Relaxed structures: Fm-3m RbH(100) on Fm-3m SrS(100)

1 cell of RbH(100) on 1 of SrS(100), with [01-1] along [011]; the film is strained by +1.1% and +1.1% in the plane and −0.1% along its normal. The learned potential PET-MAD placed the film on the substrate, for up to three pairs of terminations. DFT then relaxed up to 6 Å on each side of the interface, with the rest of the substrate held and the rest of the film rigid, and the same atoms of each slab alone.

The interface (7 H, 7 Rb, 6 S and 6 Sr atoms), relaxed in r2SCAN+rVV10:
26
Lattice="4.2603 0 0 0 4.2603 0 0 0 50.4" pbc="T T F"
S 0.004 0.003 7.259
Sr 2.134 2.133 7.305
Sr 0.005 0.004 10.247
S 2.133 2.134 10.262
S 0 0 13.269
Sr 2.13 2.13 13.269
Sr 0 0 16.281
S 2.13 2.13 16.281
Sr 2.136 2.122 19.286
S 0.006 4.252 19.296
S 2.141 2.116 22.262
Sr 0.011 4.245 22.309
H 0.019 4.234 25.129
Rb 2.15 2.102 25.409
H 2.179 2.074 28.327
Rb 0.047 4.207 28.281
Rb 2.187 2.059 31.26
H 0.057 4.189 31.26
H 2.187 2.059 34.239
Rb 0.057 4.189 34.239
Rb 2.187 2.059 37.217
H 0.057 4.189 37.217
H 2.184 2.06 40.209
Rb 0.067 4.198 40.194
H 0.051 4.185 43.097
Rb 2.186 2.058 43.17

The strained slab of Fm-3m RbH(100) alone (7 H and 7 Rb atoms), relaxed in r2SCAN+rVV10:
14
Lattice="4.2603 0 0 0 4.2603 0 0 0 32" pbc="T T F"
Rb 2.169 2.062 7.074
H 0.032 4.184 7.146
H 2.19 2.052 10.028
Rb 0.069 4.181 10.049
Rb 2.204 2.039 13.016
H 0.074 4.17 13.016
H 2.204 2.039 15.995
Rb 0.074 4.17 15.995
Rb 2.204 2.039 18.974
H 0.074 4.17 18.974
H 2.201 2.041 21.965
Rb 0.084 4.178 21.95
Rb 2.203 2.038 24.926
H 0.068 4.165 24.854
